Relaxed structures: RuI3

One point defect at a time was put into RuI3: Ru vacancy; I-on-Ru antisite; I vacancy. The perfect cell has 24 atoms. Its lattice was held, and the atoms relaxed.

A neutral Ru vacancy in RuI3 (P-31m), 24-atom cell, spin-polarized, relaxed in r2SCAN+D3(BJ):
{"group": "R32", "cell": {"a": 11.818, "c": 19.532}, "sites": [["I", "18f", 0.0973, 0.2162, 0.7574], ["I", "18f", 0.1011, 0.218, 0.0892], ["I", "18f", 0.1027, 0.2214, 0.4194], ["Ru", "6c", 0, 0, 0.1663], ["Ru", "9e", 0, 0.3236, 0.5]]}

A neutral Ru vacancy in RuI3 (P-31m), 24-atom cell, spin-polarized, relaxed in rVV10 (doubtful):
{"group": "R32", "cell": {"a": 11.938, "c": 19.184}, "sites": [["I", "18f", 0.0957, 0.2179, 0.7552], ["I", "18f", 0.1058, 0.2168, 0.4178], ["I", "18f", 0.1059, 0.2211, 0.087], ["Ru", "6c", 0, 0, 0.1654], ["Ru", "9e", 0, 0.3182, 0.5]]}

A neutral I-on-Ru antisite in RuI3 (P-31m), 24-atom cell, spin-polarized, relaxed in r2SCAN+D3(BJ):
{"group": "C2", "cell": {"a": 14.7, "b": 11.818, "c": 9.431, "beta": 106.0}, "sites": [["I", "2b", 0, 0.6513, 0.5], ["I", "4c", 0.0319, 0.0088, 0.7917], ["I", "4c", 0.0448, 0.3385, 0.809], ["I", "4c", 0.0482, 0.6503, 0.8173], ["I", "4c", 0.1314, 0.1687, 0.5409], ["I", "4c", 0.1403, 0.8578, 0.5056], ["I", "4c", 0.1781, 0.489, 0.5495], ["I", "4c", 0.1849, 0.1541, 0.1245], ["I", "4c", 0.1957, 0.8209, 0.1259], ["I", "4c", 0.2017, 0.5025, 0.1273], ["Ru", "2b", 0, 0.0056, 0.5], ["Ru", "4c", 0.1658, 0.1663, 0.8353], ["Ru", "4c", 0.1845, 0.492, 0.8353]]}

A neutral I-on-Ru antisite in RuI3 (P-31m), 24-atom cell, spin-polarized, relaxed in rVV10:
{"group": "C2", "cell": {"a": 14.528, "b": 11.938, "c": 9.402, "beta": 104.53}, "sites": [["I", "2b", 0, 0.6554, 0.5], ["I", "4c", 0.0286, 0.0069, 0.7959], ["I", "4c", 0.039, 0.337, 0.8119], ["I", "4c", 0.0428, 0.6509, 0.8252], ["I", "4c", 0.1336, 0.1708, 0.538], ["I", "4c", 0.1441, 0.8572, 0.51], ["I", "4c", 0.1735, 0.4864, 0.5459], ["I", "4c", 0.1864, 0.1561, 0.1311], ["I", "4c", 0.1933, 0.8222, 0.1258], ["I", "4c", 0.2011, 0.5007, 0.134], ["Ru", "2b", 0, 0.0066, 0.5], ["Ru", "4c", 0.1641, 0.166, 0.8369], ["Ru", "4c", 0.1811, 0.4923, 0.8373]]}

A neutral I vacancy in RuI3 (P-31m), 24-atom cell, spin-polarized, relaxed in r2SCAN+D3(BJ):
23
Lattice="3.4115 -5.9089 -6.5106 -6.823 0 -6.5106 3.4115 5.9089 -6.5106" pbc="T T T"
I 4.347 0 -14.593
I -2.205 -3.867 -14.505
I 1.219 -2.113 -14.529
I -2.356 0 -14.473
I 1.219 2.113 -14.529
I -2.205 3.867 -14.505
Ru -3.415 -1.996 -12.993
Ru 3.355 -1.99 -13.033
Ru -3.415 1.996 -12.993
Ru 3.355 1.99 -13.033
I -1.187 -2.228 -11.497
I 2.375 0 -11.518
I -1.187 2.228 -11.497
I 1.217 -2.077 -7.999
I -2.371 0 -8.046
I 1.217 2.077 -7.999
Ru -3.357 -2.013 -6.62
Ru -3.357 2.013 -6.62
I 2.182 -3.858 -5.001
I -1.218 -2.028 -4.989
I 2.455 0 -4.98
I -1.218 2.028 -4.989
I 2.182 3.858 -5.001

A neutral I vacancy in RuI3 (P-31m), 24-atom cell, spin-polarized, relaxed in rVV10 (doubtful):
23
Lattice="3.4462 -5.969 -6.3946 -6.8925 0 -6.3946 3.4462 5.969 -6.3946" pbc="T T T"
I 4.415 0 -14.357
I -2.233 -3.955 -14.262
I 1.208 -2.079 -14.339
I -2.373 0 -14.27
I 1.208 2.079 -14.339
I -2.233 3.955 -14.262
Ru -3.443 -2.018 -12.765
Ru 3.381 -2.017 -12.786
Ru -3.443 2.018 -12.765
Ru 3.381 2.017 -12.786
I -1.174 -2.236 -11.262
I 2.327 0 -11.257
I -1.174 2.236 -11.262
I -2.343 0 -7.975
I 1.203 -2.072 -7.9
I 1.203 2.072 -7.9
Ru -3.367 -2.009 -6.512
Ru -3.367 2.009 -6.512
I 2.205 -3.92 -4.857
I 2.205 3.92 -4.857
I -1.212 -2.007 -4.837
I 2.445 0 -4.842
I -1.212 2.007 -4.837
